Relaxed point defects in NbPO5 (Pna21)

Each is one defect in a periodic cell, named by the atoms that it adds and removes. Nearby atoms may have rearranged, and its site needn't be the most stable one. Unless it was free, the lattice is the bulk crystal's, which may come from another functional.

One O vacancy (Nb16O79P16, charge +2), loosely relaxed in r2SCAN:
111
Lattice="0 -6.7033 -10.7022 0 6.7033 -10.7022 11.3295 -6.7033 0" pbc="T T T"
Nb 6.339 -4.508 -20.107
O 11.292 -6.873 -19.09
O 4.217 -1.197 -19.073
O 5.691 -3.568 -18.579
P 7.417 -6.485 -17.479
Nb 4.955 -2.211 -17.459
Nb 10.626 -7.822 -17.383
O 8.914 -6.845 -17.41
P 1.747 -3.544 -17.364
O 3.224 -3.187 -17.295
O 0.939 -2.25 -17.249
O 7.08 -5.498 -16.381
O 0.136 0.21 -16.326
O 9.904 -2.673 -16.196
O 4.211 -0.786 -16.188
O 9.948 -8.916 -15.86
O 5.63 -3.12 -15.913
O 4.682 -5.589 -14.868
P 9.557 -3.324 -14.892
Nb 6.307 -4.472 -14.766
P 3.941 -0.236 -14.803
O 2.469 0.201 -14.763
O 10.306 -4.614 -14.656
O 8.074 -3.51 -14.706
Nb 0.738 1.08 -14.702
O 4.783 1.015 -14.564
O 9.978 -2.343 -13.733
O 4.16 -1.263 -13.705
O 7.15 -5.888 -13.533
O 0.028 -0.189 -13.503
O 9.849 -9.197 -13.383
O 1.412 -4.227 -13.374
O 5.681 -3.543 -13.219
O 1.374 2.268 -13.202
Nb 10.517 -1.308 -12.264
P 7.429 -6.471 -12.163
O 3.23 3.579 -12.181
O 8.915 -6.848 -12.082
O 6.428 -1.018 -12.101
P 7.375 0.181 -12.149
Nb 10.597 -7.872 -12.009
O 6.61 -7.748 -11.969
P 1.682 -3.631 -12.003
Nb 4.865 -2.262 -12.049
O 8.812 -0.373 -12.02
P 1.782 3.143 -12.032
O 0.892 4.404 -12.049
O 3.173 -3.334 -11.896
O 0.901 -2.336 -11.843
O 7.119 -5.485 -11.048
O 7.098 1.137 -11.006
O 1.268 -4.634 -10.916
O 4.06 -7.5 -10.844
O 3.96 -0.911 -10.808
O 0.027 -0.002 -10.693
O 1.614 2.381 -10.732
O 5.56 -9.893 -10.552
O 9.77 -9.095 -10.639
O 5.58 -3.184 -10.538
O 10.107 -2.054 -10.44
O 8.178 -3.377 -9.551
P 3.969 -6.879 -9.467
O 10.448 -4.364 -9.539
P 3.889 -0.229 -9.453
O 4.711 1.06 -9.494
Nb 6.484 -4.439 -9.418
P 9.663 -3.068 -9.376
Nb 0.738 1.168 -9.353
O 10.426 -11.125 -9.329
O 8.093 -10.268 -9.267
P 9.552 -9.855 -9.347
O 2.536 -6.326 -9.264
O 4.924 -5.693 -9.338
O 2.425 0.153 -9.187
Nb 0.813 -5.408 -9.1
O 4.381 -1.13 -8.334
O 9.932 -8.983 -8.165
O 7.129 0.765 -8.159
O 7.436 -5.739 -8.137
O 9.891 -2.48 -7.993
O 1.441 2.494 -7.985
O 11.249 -6.516 -7.886
O 5.861 -3.475 -7.877
O 1.305 -4.334 -7.656
O 6.561 -7.745 -6.925
P 7.408 -6.478 -6.809
O 3.26 -3.205 -6.756
Nb 10.592 -7.788 -6.664
Nb 5.016 -2.222 -6.719
O 1.038 -2.076 -6.7
O 6.623 -1.077 -6.565
O 8.841 -6.933 -6.49
P 1.782 -3.378 -6.5
O 6.916 -5.601 -5.674
O 4.023 -0.883 -5.487
O 1.415 2.206 -5.509
O 1.476 -4.051 -5.194
O 5.509 -3.235 -5.181
O 11.22 -6.917 -5.053
O 8.107 -3.518 -4.151
O 10.392 -4.459 -4.114
P 3.902 -0.208 -4.139
Nb 6.372 -4.495 -4.036
P 9.582 -3.163 -4.012
Nb 0.712 1.123 -3.985
O 2.422 0.146 -3.889
O 4.4 -1.08 -3.003
O 7.301 -5.837 -2.796
O 5.826 -3.466 -2.518
O 0.029 0.161 -2.288
Nb 4.989 -2.189 -1.377

One Nb vacancy (Nb15O80P16, charge -5), loosely relaxed in r2SCAN:
111
Lattice="0 -6.7033 -10.7022 0 6.7033 -10.7022 11.3295 -6.7033 0" pbc="T T T"
O 5.444 -3.202 -21.14
Nb 6.433 -4.421 -20.026
O 7.325 -5.784 -18.818
O 5.78 -3.591 -18.425
O 0.039 0.225 -18.43
Nb 10.646 -7.75 -17.565
P 7.422 -6.484 -17.464
O 3.22 -3.108 -17.377
O 0.873 -2.337 -17.407
Nb 4.983 -2.208 -17.388
O 8.865 -6.812 -17.198
O 1.438 2.13 -16.371
O 6.868 -5.607 -16.339
O 9.678 -2.516 -16.236
O 4.155 -0.794 -16.155
O 11.278 -6.96 -15.809
O 5.534 -3.194 -15.78
O 10.448 -4.408 -14.828
P 9.591 -3.135 -14.841
P 3.945 -0.15 -14.79
Nb 0.699 1.071 -14.794
O 4.643 1.212 -14.793
Nb 6.371 -4.477 -14.69
O 8.133 -3.64 -14.728
O 2.457 0.071 -14.577
O 4.66 -5.528 -14.511
O 1.64 -4.035 -13.768
O 9.95 -8.888 -13.688
O 9.918 -2.188 -13.745
O 4.522 -1.013 -13.678
O 1.591 2.512 -13.537
O 7.165 -5.928 -13.437
O 7.049 0.743 -13.45
O 0.036 0.227 -13.17
O 5.903 -3.46 -13.127
P 1.798 -3.583 -12.299
O 3.267 -3.021 -12.249
O 0.947 -2.27 -12.182
P 1.717 3.13 -12.168
Nb 10.664 -7.873 -12.061
P 7.411 -6.556 -12.073
P 7.41 0.226 -12.064
O 0.882 4.385 -12.053
O 6.652 -7.887 -12.009
Nb 4.985 -2.202 -12.031
O 8.893 -0.036 -12
O 3.189 3.546 -11.989
O 8.896 -6.844 -11.931
O 6.661 -1.084 -11.829
Nb 10.649 -1.049 -11.841
O 1.546 -4.589 -11.282
O 1.359 2.158 -11.053
O 7.018 1.236 -10.986
O 6.933 -5.641 -10.949
O 9.606 -2.592 -10.882
O 9.818 -9.209 -10.809
O 4.191 -7.511 -10.773
O 4.139 -0.818 -10.775
O 11.297 -6.901 -10.513
O 5.49 -3.232 -10.482
O 11.174 -0.345 -10.384
P 9.477 -3.176 -9.487
O 7.986 -9.985 -9.375
P 9.574 -9.861 -9.426
O 10.385 -4.417 -9.384
P 3.926 -0.201 -9.402
Nb 0.698 1.133 -9.378
P 3.837 -6.997 -9.342
O 4.607 -5.637 -9.306
Nb 6.227 -4.556 -9.316
O 8.03 -3.644 -9.291
O 2.46 0.198 -9.306
O 4.793 1.039 -9.26
O 10.185 -11.159 -9.199
O 2.424 -6.999 -9.032
O 9.892 -8.766 -8.365
O 9.831 -2.193 -8.391
O 4.653 -7.889 -8.337
O 4.23 -1.196 -8.29
O 1.94 -4.074 -8.16
O 1.605 2.564 -8.223
O 7.069 -5.956 -8.059
O 5.646 -3.561 -7.783
O 0.123 0.201 -7.842
P 1.829 -3.593 -6.797
O 6.609 -1.073 -6.846
P 1.749 3.138 -6.816
Nb 10.64 -7.877 -6.722
P 7.426 -6.519 -6.689
O 8.924 -6.767 -6.63
O 0.859 -2.36 -6.649
Nb 4.94 -2.198 -6.629
O 6.706 -7.857 -6.486
O 3.211 -2.995 -6.302
O 1.429 2.109 -5.758
O 7.022 -5.545 -5.589
O 9.631 -2.558 -5.47
O 4.311 -0.659 -5.418
O 11.251 -6.892 -5.189
O 5.716 -3.071 -5.111
P 9.568 -3.149 -4.111
O 10.423 -4.42 -4.013
P 3.944 -0.155 -4.033
O 2.447 0.087 -3.964
Nb 0.704 1.107 -3.991
Nb 6.361 -4.448 -3.946
O 8.128 -3.612 -3.794
O 4.346 -1.152 -2.953
O 0.137 0.233 -2.475
O 5.721 -3.553 -2.42
Nb 4.91 -2.202 -1.256

One Nb vacancy (Nb15O80P16, charge -4, atomic moments summing to 0.9 μB), loosely relaxed in r2SCAN:
111
Lattice="0 -6.7033 -10.7022 0 6.7033 -10.7022 11.3295 -6.7033 0" pbc="T T T"
O 5.6 -3.181 -21.143
Nb 6.479 -4.477 -20.029
O 7.271 -5.902 -18.824
O 5.904 -3.551 -18.46
O 0.025 0.183 -18.441
Nb 10.648 -7.797 -17.548
P 7.408 -6.553 -17.449
O 3.262 -3.153 -17.416
O 0.924 -2.323 -17.376
Nb 5.003 -2.221 -17.398
O 8.856 -6.87 -17.206
O 1.358 2.148 -16.435
O 6.878 -5.639 -16.346
O 4.145 -0.825 -16.162
O 11.26 -6.94 -15.806
O 5.536 -3.226 -15.81
O 10.433 -4.392 -14.839
P 9.574 -3.116 -14.841
P 3.921 -0.17 -14.803
Nb 0.67 1.087 -14.79
O 4.631 1.183 -14.784
Nb 6.373 -4.502 -14.709
O 8.113 -3.621 -14.738
O 4.692 -5.611 -14.584
O 2.431 0.084 -14.62
O 1.667 -4.011 -13.727
O 9.913 -2.184 -13.735
O 4.469 -1.044 -13.683
O 9.911 -8.889 -13.646
O 7.221 -5.924 -13.45
O 7.055 0.749 -13.478
O 1.585 2.529 -13.538
O 0.009 0.249 -13.168
O 5.849 -3.508 -13.149
P 1.798 -3.534 -12.257
O 3.272 -3.021 -12.172
O 0.983 -2.2 -12.21
P 1.725 3.132 -12.16
Nb 10.675 -7.855 -12.059
P 7.417 -6.564 -12.088
P 7.427 0.2 -12.106
O 6.623 -7.869 -12.03
Nb 5.002 -2.204 -12.048
O 8.915 -0.023 -12.042
O 3.214 3.493 -11.953
O 0.925 4.411 -12.034
O 8.887 -6.898 -11.888
O 6.707 -1.137 -11.92
Nb 10.666 -1.044 -11.839
O 1.468 -4.514 -11.234
O 1.337 2.157 -11.059
O 6.945 -5.636 -10.971
O 7.006 1.165 -10.998
O 9.644 -2.58 -10.869
O 9.961 -9.288 -10.767
O 4.154 -7.547 -10.755
O 4.213 -0.763 -10.801
O 11.293 -6.913 -10.495
O 5.512 -3.214 -10.488
O 11.148 -0.287 -10.381
P 9.494 -3.196 -9.49
Nb 6.253 -4.557 -9.36
O 10.38 -4.45 -9.406
P 3.958 -0.16 -9.43
Nb 0.709 1.133 -9.378
O 8.22 -10.254 -9.34
P 9.712 -9.788 -9.343
P 3.846 -6.989 -9.33
O 4.617 -5.629 -9.334
O 8.04 -3.645 -9.317
O 2.479 0.199 -9.337
O 4.777 1.12 -9.273
O 2.437 -6.935 -8.982
O 10.544 -10.973 -8.902
O 9.849 -8.628 -8.354
O 9.855 -2.245 -8.368
O 4.664 -7.885 -8.335
O 1.475 -3.982 -8.274
O 4.287 -1.145 -8.319
O 1.587 2.566 -8.214
O 7.064 -5.962 -8.084
O 5.685 -3.568 -7.806
O 0.142 0.232 -7.812
P 1.66 -3.544 -6.838
O 6.59 -1.145 -6.764
P 1.771 3.132 -6.807
P 7.388 -6.487 -6.695
O 3.147 -3.137 -6.654
Nb 4.92 -2.241 -6.687
Nb 10.595 -7.745 -6.639
O 8.898 -6.688 -6.6
O 0.833 -2.262 -6.595
O 6.71 -7.841 -6.479
O 1.45 2.114 -5.736
O 6.962 -5.507 -5.619
O 9.669 -9.178 -5.527
O 9.67 -2.567 -5.438
O 4.179 -0.791 -5.426
O 11.209 -6.826 -5.133
O 5.561 -3.132 -5.127
P 9.551 -3.15 -4.08
P 3.916 -0.214 -4.043
Nb 6.329 -4.448 -3.948
O 10.41 -4.416 -3.944
O 2.432 0.09 -3.937
Nb 0.728 1.165 -3.928
O 8.088 -3.589 -3.83
O 4.314 -1.189 -2.941
O 5.706 -3.558 -2.419
O 0.172 0.255 -2.441
Nb 4.909 -2.217 -1.242

One P vacancy (Nb16O80P15, charge -5), loosely relaxed in r2SCAN:
111
Lattice="0 -6.7033 -10.7022 0 6.7033 -10.7022 11.3295 -6.7033 0" pbc="T T T"
O 5.577 -3.149 -21.138
Nb 6.344 -4.513 -20.015
O 4.362 -1.175 -19.025
O 5.722 -3.566 -18.475
O 0.187 0.284 -18.445
Nb 10.673 -7.695 -17.392
O 8.924 -6.74 -17.379
P 7.403 -6.554 -17.435
O 0.89 -2.294 -17.391
Nb 4.952 -2.207 -17.358
O 3.205 -3.132 -17.323
O 7.045 -5.513 -16.352
O 1.156 2.117 -16.329
O 9.924 -2.666 -16.153
O 4.136 -0.81 -16.128
O 11.197 -6.947 -15.772
O 5.54 -3.182 -15.818
Nb 0.774 1.281 -14.864
O 4.764 -5.651 -14.704
Nb 6.411 -4.486 -14.725
O 8.1 -3.482 -14.701
P 9.615 -3.142 -14.741
P 3.899 -0.206 -14.743
O 4.684 1.103 -14.659
O 2.424 0.09 -14.585
O 10.346 -4.455 -14.457
O 9.942 -8.895 -13.707
O 9.91 -2.097 -13.702
O 4.355 -1.17 -13.654
O 1.6 -4.057 -13.632
O 7.226 -5.867 -13.468
O 1.659 2.562 -13.513
O 5.761 -3.547 -13.165
O 0.112 0.126 -13.087
P 1.742 -3.613 -12.194
O 6.619 -7.804 -12.051
Nb 10.655 -7.814 -12.091
P 7.423 -6.499 -12.09
P 7.389 0.192 -12.086
P 1.747 3.139 -12.115
O 8.891 -6.847 -11.95
O 3.217 -3.219 -11.961
O 0.903 -2.358 -11.959
Nb 4.961 -2.276 -11.992
O 6.618 -1.128 -11.954
O 0.91 4.415 -12.047
Nb 10.653 -1.037 -11.933
O 8.871 -0.084 -11.903
O 3.218 3.556 -11.902
O 1.349 -4.722 -11.235
O 6.993 -5.569 -10.978
O 6.933 1.144 -10.977
O 1.358 2.156 -11.037
O 9.698 -2.519 -10.875
O 9.669 -9.276 -10.829
O 4.186 -7.47 -10.796
O 4.092 -0.813 -10.819
O 5.56 -3.2 -10.468
O 11.263 -0.232 -10.473
O 11.202 -6.931 -10.437
P 9.555 -9.897 -9.467
P 9.583 -3.081 -9.469
O 10.352 -11.198 -9.394
P 3.935 -6.894 -9.413
O 10.422 -4.352 -9.389
P 3.865 -0.215 -9.44
O 2.457 -6.606 -9.263
O 4.73 -5.598 -9.261
Nb 0.884 -5.309 -9.279
O 8.126 -3.519 -9.3
O 2.391 0.111 -9.273
Nb 0.632 1.088 -9.325
O 4.651 1.1 -9.345
O 8.074 -10.284 -9.239
Nb 6.404 -4.479 -9.243
O 1.689 -3.907 -8.67
O 9.962 -2.098 -8.389
O 9.952 -8.943 -8.348
O 4.308 -1.166 -8.343
O 1.61 2.566 -8.2
O 7.248 -5.934 -8.105
O 7.109 0.763 -8.112
O 11.317 -6.394 -7.795
O 5.884 -3.524 -7.781
O 1.103 -1.969 -6.809
P 1.737 3.146 -6.807
Nb 10.834 -8.035 -6.721
P 7.474 -6.537 -6.71
Nb 4.714 -2.306 -6.676
O 6.601 -7.815 -6.647
O 3.433 -3.45 -6.627
O 8.9 -6.873 -6.486
O 6.666 -1.127 -6.54
O 1.39 2.148 -5.723
O 6.941 -5.565 -5.643
O 9.671 -2.48 -5.513
O 4.031 -0.84 -5.429
O 11.267 -6.898 -5.118
O 5.592 -3.149 -5.058
P 9.558 -3.115 -4.151
O 10.413 -4.382 -4.097
P 3.898 -0.211 -4.056
Nb 6.348 -4.464 -4.042
Nb 0.66 1.104 -4.048
O 8.109 -3.565 -3.925
O 2.448 0.191 -3.851
O 4.314 -1.172 -2.952
O 7.154 -5.925 -2.755
O 0.054 0.277 -2.464
O 5.749 -3.557 -2.408
Nb 4.974 -2.249 -1.307

One P vacancy (Nb16O80P15, charge -4, atomic moments summing to 0.9 μB), loosely relaxed in r2SCAN:
111
Lattice="0 -6.7033 -10.7022 0 6.7033 -10.7022 11.3295 -6.7033 0" pbc="T T T"
O 5.536 -3.145 -21.144
Nb 6.298 -4.526 -20.031
O 4.253 -1.197 -19.024
O 5.698 -3.565 -18.491
O 0.177 0.282 -18.455
Nb 10.667 -7.727 -17.357
O 8.913 -6.805 -17.415
P 7.401 -6.535 -17.448
O 0.925 -2.274 -17.362
Nb 4.945 -2.198 -17.376
O 3.22 -3.163 -17.302
O 7.132 -5.452 -16.381
O 1.181 2.145 -16.29
O 9.964 -2.652 -16.115
O 4.14 -0.806 -16.135
O 11.189 -6.918 -15.782
O 5.589 -3.144 -15.839
O 4.82 -5.67 -14.825
Nb 6.44 -4.471 -14.757
Nb 0.787 1.294 -14.837
O 8.117 -3.448 -14.675
P 9.634 -3.134 -14.702
P 3.914 -0.207 -14.746
O 4.725 1.088 -14.656
O 2.445 0.117 -14.583
O 10.347 -4.456 -14.435
O 10.07 -9.025 -13.707
O 9.941 -2.096 -13.659
O 4.354 -1.182 -13.664
O 1.464 -4.078 -13.565
O 7.2 -5.869 -13.483
O 1.612 2.577 -13.471
O 5.753 -3.565 -13.192
O 0.117 0.101 -13.102
P 1.729 -3.594 -12.156
Nb 10.663 -7.836 -12.111
O 8.883 -6.922 -12.052
P 7.433 -6.479 -12.103
P 7.386 0.177 -12.08
P 1.741 3.17 -12.083
O 6.558 -7.733 -11.967
O 3.227 -3.261 -12.026
Nb 4.965 -2.3 -12.017
O 6.612 -1.144 -11.977
O 0.95 4.476 -12.011
O 0.957 -2.302 -11.907
Nb 10.664 -1.018 -11.904
O 8.866 -0.112 -11.862
O 3.226 3.537 -11.915
O 1.365 -4.638 -11.115
O 7.133 -5.505 -10.989
O 6.903 1.121 -10.978
O 1.334 2.207 -10.989
O 9.688 -9.271 -10.823
O 4.053 -7.482 -10.787
O 9.802 -2.53 -10.848
O 4.076 -0.855 -10.825
O 11.164 -6.894 -10.454
O 5.556 -3.233 -10.488
O 11.281 -0.134 -10.464
P 9.491 -9.897 -9.474
P 3.844 -0.237 -9.457
O 10.263 -11.214 -9.378
P 3.927 -6.873 -9.404
P 9.617 -3.08 -9.445
O 4.618 1.087 -9.371
O 8.008 -10.269 -9.306
O 4.889 -5.693 -9.274
Nb 6.462 -4.457 -9.257
O 10.382 -4.395 -9.334
O 8.133 -3.414 -9.306
O 2.366 0.089 -9.298
Nb 0.621 1.081 -9.332
O 2.515 -6.358 -9.19
Nb 0.802 -5.282 -9.213
O 1.356 -3.757 -8.459
O 10.034 -2.109 -8.371
O 9.826 -8.942 -8.329
O 4.291 -1.164 -8.343
O 1.584 2.547 -8.164
O 7.401 -5.85 -8.086
O 7.102 0.768 -8.129
O 11.314 -6.445 -7.786
O 5.89 -3.515 -7.804
O 0.954 -2.247 -7.153
P 1.746 3.147 -6.785
Nb 10.767 -8.038 -6.742
O 6.574 -7.763 -6.749
P 7.507 -6.531 -6.72
O 3.41 -3.443 -6.714
Nb 4.709 -2.319 -6.688
O 8.919 -6.98 -6.466
O 6.602 -1.062 -6.5
O 1.391 2.16 -5.688
O 7.027 -5.588 -5.614
O 9.717 -2.509 -5.506
O 3.938 -0.903 -5.417
O 0.144 -0.328 -5.186
O 5.593 -3.194 -5.092
O 10.371 -4.511 -4.192
P 9.594 -3.187 -4.16
P 3.92 -0.204 -4.073
Nb 0.69 1.075 -4.059
Nb 6.364 -4.457 -4.022
O 8.125 -3.544 -3.921
O 2.5 0.272 -3.796
O 4.347 -1.137 -2.951
O 7.188 -5.918 -2.745
O 0.038 0.249 -2.497
O 5.766 -3.512 -2.42
Nb 4.959 -2.224 -1.297

One interstitial O atom (Nb16O81P16, charge -2), loosely relaxed in r2SCAN:
113
Lattice="0 -6.7033 -10.7022 0 6.7033 -10.7022 11.3295 -6.7033 0" pbc="T T T"
Nb 6.379 -4.416 -20.047
O 4.325 -1.149 -19.046
O 7.328 -5.797 -18.85
O 5.79 -3.496 -18.512
O 0.094 0.162 -18.51
P 7.453 -6.465 -17.496
O 3.256 -3.287 -17.439
O 0.978 -2.243 -17.385
Nb 4.915 -2.169 -17.375
Nb 10.644 -7.848 -17.33
O 8.919 -6.855 -17.293
O 7.009 -5.558 -16.358
O 1.334 2.258 -16.297
O 9.877 -2.552 -16.136
O 3.9 -1.009 -16.144
O 5.556 -3.184 -15.865
O 11.273 -6.874 -15.828
P 9.572 -9.827 -14.75
P 9.588 -3.177 -14.781
O 2.233 -2.307 -14.779
P 3.155 -1.17 -14.794
Nb 6.37 -4.461 -14.717
O 10.348 -4.488 -14.665
O 8.091 -3.481 -14.73
Nb 0.753 1.157 -14.683
O 4.739 -5.612 -14.643
O 2.412 0.186 -14.589
O 10.075 -8.84 -13.689
O 4.228 -1.236 -13.667
O 9.94 -2.248 -13.63
O 7.285 -5.848 -13.495
O 1.532 2.606 -13.491
O 1.503 -4.375 -13.298
O 5.803 -3.503 -13.176
O 0.091 0.241 -13.121
O 6.599 -7.775 -12.096
Nb 10.653 -7.827 -12.055
P 7.43 -6.494 -12.128
Nb 4.949 -2.178 -12.072
P 7.407 0.245 -12.116
P 1.744 3.174 -12.095
P 1.77 -3.559 -12.049
O 3.256 -3.23 -11.975
O 0.985 -2.251 -12.045
Nb 10.605 -1.114 -12.033
O 6.579 -1.043 -12.009
O 8.878 -0.154 -11.964
O 0.914 4.45 -11.969
O 8.896 -6.895 -11.938
O 3.209 3.535 -11.93
O 7.013 -5.551 -11.012
O 7.035 1.211 -11.013
O 1.34 2.178 -11.021
O 9.871 -9.283 -10.827
O 4.128 -7.493 -10.84
O 1.386 -4.39 -10.834
O 9.767 -2.491 -10.762
O 4.099 -0.801 -10.822
O 5.586 -9.839 -10.493
O 11.276 -6.919 -10.473
O 5.571 -3.172 -10.511
O 11.262 -0.12 -10.529
P 3.919 -6.904 -9.472
P 9.615 -9.86 -9.447
Nb 6.344 -4.46 -9.373
O 10.369 -4.463 -9.388
P 9.573 -3.156 -9.413
P 3.934 -0.198 -9.433
Nb 0.707 1.128 -9.37
O 10.369 -11.181 -9.299
O 8.12 -10.142 -9.327
O 2.437 -6.562 -9.291
Nb 0.717 -5.578 -9.315
O 4.703 -5.597 -9.346
O 8.096 -3.518 -9.274
O 2.468 0.224 -9.288
O 4.786 1.072 -9.333
O 10.047 -8.912 -8.34
O 9.985 -2.244 -8.27
O 4.29 -1.181 -8.347
O 7.21 -5.943 -8.2
O 1.469 2.566 -8.159
O 1.568 -4.18 -8.071
O 5.755 -3.557 -7.815
O 0.088 0.194 -7.818
P 7.428 -6.47 -6.799
O 6.631 -1.044 -6.8
P 1.756 3.148 -6.782
Nb 10.646 -7.835 -6.685
O 8.864 -6.991 -6.696
P 1.788 -3.526 -6.722
O 0.995 -2.216 -6.668
O 6.492 -7.66 -6.553
Nb 5.015 -2.213 -6.646
O 3.261 -3.188 -6.55
O 7.246 -5.403 -5.74
O 1.348 2.175 -5.683
O 4.151 -0.729 -5.513
O 9.816 -2.538 -5.441
O 11.207 -6.841 -5.164
O 5.688 -3.004 -5.14
O 4.813 -5.487 -4.302
Nb 6.275 -4.616 -4.097
P 3.919 -0.19 -4.115
O 10.448 -4.392 -3.964
O 2.439 0.175 -4.001
Nb 0.716 1.164 -4.021
O 8.142 -3.445 -3.831
O 4.272 -1.184 -3.025
O 7.223 -5.883 -2.797
O 5.702 -3.549 -2.473
O 0.037 0.096 -2.547
Nb 4.986 -2.256 -1.4

One interstitial O atom (Nb16O81P16, charge -1, atomic moments summing to 0.9 μB), loosely relaxed in r2SCAN:
113
Lattice="0 -6.7033 -10.7022 0 6.7033 -10.7022 11.3295 -6.7033 0" pbc="T T T"
Nb 6.407 -4.458 -20.113
O 4.321 -1.151 -19.039
O 7.325 -5.794 -18.841
O 5.832 -3.484 -18.523
O 0.105 0.162 -18.51
P 7.454 -6.459 -17.483
O 3.255 -3.277 -17.454
O 0.98 -2.25 -17.378
Nb 4.95 -2.248 -17.423
Nb 10.642 -7.849 -17.341
O 8.923 -6.853 -17.289
O 7.021 -5.541 -16.348
O 1.321 2.251 -16.304
O 3.821 -0.952 -16.173
O 9.865 -2.547 -16.139
O 11.29 -6.875 -15.831
O 5.519 -3.178 -15.847
O 4.858 1.12 -15.018
O 2.35 -2.234 -14.904
P 9.564 -3.143 -14.778
P 3.253 -0.986 -14.759
Nb 6.365 -4.461 -14.704
O 10.302 -4.477 -14.667
O 8.066 -3.437 -14.707
Nb 0.682 1.184 -14.684
O 4.739 -5.626 -14.641
O 2.413 0.257 -14.496
O 10.064 -8.85 -13.686
O 9.956 -2.222 -13.637
O 4.238 -1.196 -13.631
O 7.292 -5.836 -13.487
O 1.485 2.63 -13.5
O 1.547 -4.282 -13.381
O 5.774 -3.514 -13.167
O 0.058 0.253 -13.129
O 6.587 -7.774 -12.106
Nb 10.645 -7.831 -12.056
P 7.426 -6.495 -12.122
P 1.765 -3.551 -12.07
O 1.009 -2.223 -12.076
P 7.422 0.216 -12.139
P 1.736 3.169 -12.101
Nb 4.964 -2.224 -11.995
O 6.59 -1.065 -12.033
Nb 10.624 -1.111 -12.018
O 8.889 -0.162 -11.962
O 3.208 3.512 -11.953
O 0.93 4.459 -11.95
O 8.889 -6.911 -11.932
O 3.253 -3.23 -11.934
O 7.018 -5.556 -11
O 7.032 1.178 -11.024
O 1.337 2.17 -11.028
O 1.338 -4.418 -10.9
O 9.895 -9.294 -10.833
O 4.119 -7.521 -10.834
O 9.76 -2.493 -10.767
O 4.109 -0.793 -10.812
O 5.587 -9.864 -10.499
O 11.271 -6.923 -10.477
O 5.59 -3.168 -10.479
O 11.249 -0.134 -10.509
P 9.622 -9.865 -9.453
P 3.917 -6.916 -9.471
O 8.125 -10.16 -9.366
O 4.71 -5.61 -9.356
O 10.373 -4.46 -9.389
P 9.576 -3.155 -9.417
P 3.929 -0.197 -9.423
Nb 0.703 1.123 -9.38
O 10.374 -11.183 -9.29
O 2.437 -6.555 -9.303
Nb 0.721 -5.578 -9.315
Nb 6.369 -4.502 -9.327
O 8.101 -3.53 -9.259
O 2.463 0.224 -9.283
O 4.786 1.074 -9.319
O 10.025 -8.91 -8.343
O 9.988 -2.235 -8.276
O 4.281 -1.183 -8.337
O 7.209 -5.975 -8.181
O 1.47 2.558 -8.163
O 1.577 -4.183 -8.085
O 5.764 -3.567 -7.806
O 0.077 0.192 -7.821
P 7.425 -6.486 -6.767
O 6.626 -1.037 -6.773
P 1.753 3.139 -6.791
Nb 10.648 -7.839 -6.695
O 8.855 -7.013 -6.674
P 1.786 -3.535 -6.729
O 0.992 -2.225 -6.681
Nb 5.002 -2.208 -6.643
O 6.464 -7.655 -6.504
O 3.258 -3.198 -6.549
O 7.264 -5.39 -5.738
O 1.371 2.175 -5.677
O 4.133 -0.741 -5.508
O 9.816 -2.526 -5.439
O 11.207 -6.848 -5.162
O 5.659 -3.025 -5.134
Nb 6.288 -4.614 -4.095
P 9.565 -3.127 -4.053
P 3.907 -0.197 -4.11
O 10.438 -4.396 -3.975
O 2.43 0.168 -3.984
Nb 0.704 1.149 -4.022
O 8.131 -3.447 -3.846
O 4.261 -1.196 -3.023
O 7.248 -5.882 -2.804
O 5.691 -3.57 -2.475
O 0.065 0.135 -2.513
Nb 4.968 -2.256 -1.412
